Relaxed structures from a DFT study of amorphous Cu65Si35; melt-quenched

They can include metastable forms, forms that only their symmetry keeps from distorting, and reference structures, such as a clean host or a free molecule. Many lattices were held, and may come from another functional. Learned potentials proposed many of the starting structures, and made any amorphous part.

A cell of the glass (91 Cu and 49 Si atoms), relaxed in PBEsol with its volume free:
140
Lattice="12.089 0 0 0 12.089 0 0 0 12.089" pbc="T T T"
Si 4.278 0.99 0.07
Cu 1.894 0.256 0.276
Cu 11.621 11.384 0.257
Si 10.94 3.824 0.442
Cu 6.78 6.976 0.393
Si 0.361 9.011 0.427
Cu 6.144 4.58 0.464
Si 10.751 7.076 0.544
Cu 2.792 8.55 0.529
Cu 4.348 6.621 0.624
Cu 4.042 10.702 0.557
Si 1.1 4.485 0.665
Cu 10.158 9.413 0.807
Si 6.52 10.66 0.78
Cu 10.715 1.502 1.12
Si 7.988 8.76 1.304
Cu 3.222 3.718 1.367
Cu 1.115 2.26 1.464
Si 7.783 2.912 1.489
Cu 7.674 0.495 1.636
Cu 5.363 2.544 1.712
Si 1.925 10.539 1.795
Cu 5.645 8.659 1.904
Cu 2.416 5.961 2.027
Cu 12.011 6.018 2.144
Si 9.908 11.526 2.107
Si 3.192 1.438 2.24
Si 7.508 5.388 2.228
Si 4.813 5.188 2.447
Cu 9.729 4.015 2.49
Cu 0.472 0.232 2.586
Cu 1.444 8.227 2.564
Cu 11.795 9.981 2.615
Cu 9.645 6.554 2.659
Si 3.762 7.659 2.799
Cu 3.869 10.011 3.04
Si 6.046 11.154 3.055
Cu 9.249 1.674 3.235
Si 11.569 2.391 3.231
Cu 1.177 4.078 3.155
Cu 9.405 9.308 3.201
Cu 7.476 7.565 3.405
Si 11.438 7.886 3.628
Cu 6.19 1.292 3.702
Cu 3.893 3.381 3.766
Cu 7.514 3.415 3.827
Si 4.019 0.12 3.998
Cu 8.33 11.644 3.996
Cu 1.623 10.758 4.231
Cu 6.19 5.43 4.344
Cu 1.279 6.328 4.265
Cu 10.977 11.488 4.341
Cu 11.037 5.309 4.377
Si 8.688 5.368 4.546
Cu 3.809 6.065 4.538
Cu 5.324 8.208 4.591
Si 7.239 9.628 4.574
Cu 2.624 8.4 4.83
Si 0.641 0.949 4.923
Cu 9.62 7.545 5.067
Si 9.76 3.138 5.21
Si 2.26 4.397 5.235
Cu 0.101 3.311 5.306
Si 5.649 2.978 5.365
Cu 7.729 1.693 5.53
Cu 3.836 10.367 5.479
Cu 9.394 10.008 5.615
Si 0.418 7.951 5.772
Si 9.655 0.436 5.924
Cu 2.59 0.258 6.006
Cu 7.457 6.712 6.037
Cu 5.197 0.571 6.089
Cu 3.496 2.649 6.273
Cu 7.547 4.136 6.45
Cu 7.574 11.521 6.426
Si 5.167 6.114 6.482
Cu 0.139 5.56 6.602
Cu 2.373 6.612 6.636
Cu 1.539 9.938 6.67
Si 5.757 10.147 6.687
Cu 11.755 11.743 6.696
Cu 9.685 5.6 6.778
Cu 4.225 8.314 6.89
Si 11.144 9.522 7.106
Cu 1.22 1.978 7.17
Si 8.888 8.282 7.173
Cu 9.228 2.256 7.456
Si 11.333 3.392 7.521
Cu 5.222 3.956 7.588
Si 2.154 4.334 7.611
Si 6.737 2.062 7.741
Si 6.485 8.02 7.726
Si 3.596 1.069 8.02
Cu 3.549 10.645 7.987
Cu 0.185 7.714 8.088
Si 1.426 11.88 8.347
Cu 6.681 5.75 8.432
Cu 7.87 10.088 8.381
Cu 5.987 11.891 8.355
Si 9.266 12.062 8.413
Cu 3.839 5.921 8.503
Si 2.526 8.351 8.457
Cu 11.467 1.293 8.651
Cu 8.721 4.269 8.753
Cu 11.134 5.242 8.824
Si 9.132 6.609 8.974
Cu 11.363 10.96 9.109
Cu 3.413 3.254 9.157
Cu 10.144 8.774 9.173
Cu 5.462 9.585 9.172
Cu 1.401 5.98 9.276
Cu 0.861 3.392 9.451
Cu 5.141 1.62 9.691
Cu 8.132 1.712 9.671
Cu 6.472 3.639 9.777
Cu 6.711 7.663 10.025
Cu 10.533 3.084 10.1
Cu 3.175 0.053 10.16
Si 11.402 7.012 10.255
Cu 1.098 8.537 10.32
Cu 3.318 9.639 10.372
Cu 5.14 5.678 10.556
Si 3.242 7.145 10.576
Si 1.182 10.851 10.616
Cu 10.197 0.662 10.714
Si 7.558 5.601 10.728
Cu 7.44 9.841 10.805
Si 9.749 10.411 10.816
Cu 5.562 11.507 10.823
Cu 9.892 5.332 11.032
Cu 2.706 4.873 11.074
Si 0.108 1.794 11.279
Cu 2.378 2.427 11.305
Si 4.558 3.369 11.289
Si 8.485 3.405 11.286
Cu 8.955 7.843 11.252
Si 7.981 12.084 11.363
Si 5.166 8.737 11.529
Cu 6.547 1.887 11.717
Cu 1.123 6.709 11.975

A cell of the glass (91 Cu and 49 Si atoms), relaxed in PBEsol with its volume free:
140
Lattice="12.0822 0 0 0 12.0822 0 0 0 12.0822" pbc="T T T"
Cu 6.814 4.944 0.022
Cu 8.478 8.878 0.01
Cu 2.776 0.951 0.194
Si 3.976 9.592 0.222
Si 11.974 10.473 0.16
Si 7.63 11.075 0.187
Cu 0.722 4.312 0.273
Cu 6.021 8.065 0.364
Cu 4.399 4.095 0.515
Cu 11.203 8.163 0.461
Cu 5.16 11.684 0.527
Cu 6.888 1.253 0.671
Cu 8.521 3.111 0.799
Cu 1.785 8.714 0.775
Si 0.43 1.943 1.114
Cu 9.899 10.514 1.294
Si 9.984 6.336 1.41
Si 10.688 4.104 1.455
Si 4.729 1.84 1.591
Cu 2.569 2.966 1.625
Si 1.69 11.453 1.551
Cu 10.089 1.514 1.729
Cu 7.778 6.86 1.702
Cu 2.576 5.532 1.792
Cu 5.4 5.953 1.799
Cu 3.899 7.814 1.89
Cu 0.26 6.566 2.093
Si 7.151 4.399 2.25
Cu 7.839 9.517 2.316
Cu 5.19 9.932 2.257
Cu 0.098 9.38 2.452
Cu 11.648 11.882 2.481
Si 9.988 8.405 2.633
Cu 6.754 11.729 2.625
Cu 0.61 3.965 2.68
Cu 3.803 12.055 2.697
Si 7.798 1.742 2.779
Cu 2.752 9.818 2.816
Cu 4.855 3.807 2.917
Si 6.12 7.929 2.969
Si 9.226 11.779 3.184
Cu 9.297 3.529 3.288
Si 2.026 7.656 3.304
Cu 1.122 1.707 3.396
Cu 10.943 5.356 3.804
Cu 5.477 1.488 3.903
Cu 3.848 6.065 3.921
Si 10.891 1.71 4.067
Si 2.726 3.637 4.06
Cu 6.458 5.846 4.068
Cu 1.655 11.568 4.11
Cu 1.341 5.668 4.239
Cu 8.295 7.769 4.185
Cu 7.067 3.372 4.404
Cu 11.85 7.78 4.365
Cu 4.236 8.675 4.456
Si 11.735 10.297 4.522
Si 5.636 10.698 4.473
Si 3.179 1.289 4.675
Cu 8.043 10.329 4.714
Si 8.721 5.423 4.769
Cu 7.755 0.796 5.089
Si 2.016 9.46 5.127
Cu 0.533 3.475 5.164
Cu 4.805 4.219 5.314
Cu 10.23 11.926 5.397
Si 10.289 3.594 5.505
Si 6.357 8.517 5.464
Si 0.562 1.013 5.766
Cu 2.58 7.273 5.836
Si 10.089 7.23 5.933
Si 4.9 6.523 6.041
Si 5.036 0.172 6.074
Si 5.991 2.37 6.235
Cu 11.94 5.672 6.202
Cu 2.547 4.837 6.292
Cu 6.968 5.127 6.35
Cu 10.513 9.592 6.385
Cu 8.199 3 6.674
Cu 8.274 8.662 6.686
Cu 0.803 10.794 6.724
Cu 2.827 0.287 6.82
Cu 0.417 8.158 6.767
Si 8.545 11.109 6.883
Cu 1.908 2.597 7.05
Cu 3.261 9.823 7.104
Cu 9.616 5.14 7.199
Si 9.722 1.382 7.252
Cu 11.556 3.026 7.445
Si 4.081 3.221 7.378
Cu 7.036 0.737 7.583
Cu 6.442 7.344 7.695
Si 1.504 6.28 7.91
Cu 10.812 11.485 7.97
Cu 3.85 7.342 8.051
Cu 0.805 0.788 8.244
Cu 5.283 5.131 8.15
Cu 4.8 11.68 8.339
Si 8.769 7.029 8.424
Si 5.204 9.316 8.361
Si 7.686 4.517 8.51
Cu 11.224 6.551 8.535
Si 1.855 8.728 8.673
Si 11.513 9.201 8.671
Cu 9.242 9.669 8.712
Cu 7.037 10.62 8.671
Cu 5.773 2.471 8.875
Cu 2.951 4.67 8.918
Si 2.387 11.198 8.901
Cu 3.255 1.652 9.056
Cu 8.365 2.289 9.166
Si 1.054 3.077 9.255
Si 10.785 4.217 9.358
Si 8.841 12.025 9.374
Cu 10.78 1.502 9.475
Cu 6.697 6.085 9.945
Cu 7.448 8.402 9.911
Cu 0.813 5.284 10.014
Cu 0.106 11.283 10.002
Cu 2.622 7.06 10.161
Si 4.982 7.78 10.235
Cu 6.573 0.422 10.277
Cu 10.107 7.989 10.269
Si 4.914 4.373 10.363
Si 4.072 11.89 10.548
Cu 8.788 4.325 10.65
Cu 0.612 8.674 10.667
Cu 5.796 10.06 10.78
Si 0.699 1.345 10.885
Cu 9.933 10.583 10.933
Si 6.994 2.808 11.003
Cu 2.602 3.223 11.043
Cu 4.793 1.991 11.228
Cu 10.825 5.737 11.294
Cu 2.122 10.758 11.299
Cu 9.016 0.946 11.485
Si 8.515 6.609 11.456
Cu 10.758 2.82 11.568
Si 1.15 6.584 11.945
Si 3.907 6.36 12.031

A cell of the glass (91 Cu and 49 Si atoms), relaxed in PBEsol with its volume free:
140
Lattice="12.0719 0 0 0 12.0719 0 0 0 12.0719" pbc="T T T"
Cu 1.629 8.168 0.007
Cu 11.124 8.179 0.017
Cu 5.084 5.097 0.065
Cu 2.567 5.834 0.054
Cu 1.436 1.798 0.204
Cu 10.263 5.728 0.165
Cu 8.62 7.68 0.156
Cu 7.65 1.409 0.377
Si 3.303 3.552 0.416
Si 3.622 10.4 0.412
Cu 7.317 9.814 0.565
Cu 4.056 7.794 0.712
Si 3.829 0.767 0.808
Cu 11.625 12.054 0.764
Cu 5.454 2.609 0.864
Cu 9.173 11.615 0.976
Si 0.323 6.382 1.264
Si 6.035 11.776 1.282
Cu 1.244 4.019 1.393
Si 0.669 9.741 1.475
Si 10.415 9.799 1.72
Cu 1.748 11.911 1.809
Si 8.641 5.801 1.942
Cu 6.559 7.341 1.926
Cu 5.284 9.564 1.935
Cu 9.602 1.878 1.976
Cu 10.976 4.046 2.072
Si 4.167 5.769 2.134
Si 0.043 1.774 2.237
Cu 6.448 4.748 2.193
Cu 10.227 7.505 2.239
Cu 2.112 7.371 2.397
Cu 2.605 2.093 2.451
Cu 2.821 9.778 2.53
Si 7.139 2.434 2.554
Cu 4.94 1.415 3.026
Si 8.171 0.144 3.085
Cu 10.44 11.6 3.273
Si 9.001 3.811 3.393
Cu 0.809 5.45 3.374
Cu 4.272 7.779 3.45
Si 2.952 4.221 3.457
Cu 6.114 11.243 3.616
Si 3.2 11.95 3.676
Si 10.539 5.811 3.817
Cu 0.554 10.283 3.826
Cu 8.247 7.352 3.853
Si 6.31 8.788 3.954
Si 10.204 9.127 4.015
Cu 0.79 3.195 4.062
Si 6.043 6.143 4.095
Cu 0.099 7.658 4.087
Cu 1.126 0.772 4.278
Cu 10.8 1.803 4.267
Cu 6.851 3.903 4.566
Si 2.232 8.693 4.58
Cu 8.136 10.039 4.562
Cu 6.891 1.378 4.674
Cu 4.283 10.03 4.723
Cu 2.664 6.33 4.768
Cu 3.194 2.283 4.866
Cu 4.482 4.543 5.248
Cu 9.121 0.119 5.386
Si 4.807 0.478 5.392
Si 11.598 11.727 5.473
Cu 8.819 2.747 5.555
Cu 9.182 5.317 5.638
Si 11.044 3.68 5.804
Si 0.943 5.099 5.947
Cu 11.613 9.26 5.909
Cu 2.086 10.983 5.862
Cu 4.815 6.893 5.962
Cu 9.238 8.097 6.018
Cu 7.228 6.668 6.224
Cu 6.754 11.499 6.161
Si 11.12 6.707 6.29
Cu 5.613 2.606 6.425
Cu 6.097 9.026 6.401
Cu 1.031 2.421 6.474
Cu 1.245 7.599 6.533
Cu 3.378 8.763 6.642
Cu 10.667 1.529 6.796
Si 7.392 4.327 6.88
Si 8.451 10.152 6.91
Cu 3.187 1.036 7.031
Si 3.195 3.451 6.958
Cu 4.456 10.942 7.17
Cu 2.91 5.873 7.256
Si 8.248 1.214 7.365
Cu 10.504 11.072 7.378
Cu 5.127 4.733 7.694
Si 0.737 9.846 7.842
Cu 0.496 0.321 7.851
Cu 9.528 3.522 7.882
Cu 9.477 6.182 7.988
Cu 6.032 0.735 8.131
Cu 7.9 8.278 8.118
Cu 10.558 8.572 8.144
Si 5.894 6.923 8.228
Cu 1.313 4.234 8.262
Cu 0.048 6.433 8.477
Cu 6.531 10.424 8.54
Si 2.5 11.445 8.558
Si 4.54 2.404 8.713
Si 11.782 2.566 8.677
Si 2.368 8.015 8.669
Si 4.622 8.966 8.663
Cu 6.994 2.938 8.752
Cu 10.123 0.825 9.116
Cu 2.063 1.895 9.116
Cu 8.887 10.621 9.241
Si 11.175 10.68 9.639
Si 2.158 5.915 9.695
Cu 4.589 11.528 9.733
Si 8.556 4.524 9.78
Cu 10.964 4.526 9.78
Cu 6.116 5.161 9.882
Cu 7.951 6.76 9.928
Cu 0.351 8.579 9.907
Si 7.998 1.113 9.983
Cu 3.773 4.267 9.987
Si 10.336 7.064 10.07
Cu 4.245 6.937 10.302
Cu 0.138 0.747 10.433
Si 7.5 9.033 10.355
Cu 2.83 9.654 10.365
Cu 1.414 3.783 10.752
Cu 3.952 1.929 10.876
Si 6.599 11.52 10.918
Cu 2.494 12.061 10.931
Cu 0.289 6.197 10.998
Cu 5.222 9.368 11.018
Si 6.822 3.221 11.147
Si 0.8 10.528 11.328
Si 10.03 1.236 11.517
Si 9.5 9.891 11.462
Si 6.207 7.298 11.654
Si 11.503 3.258 11.886
Cu 9.215 3.491 11.915
Cu 7.593 5.36 11.984
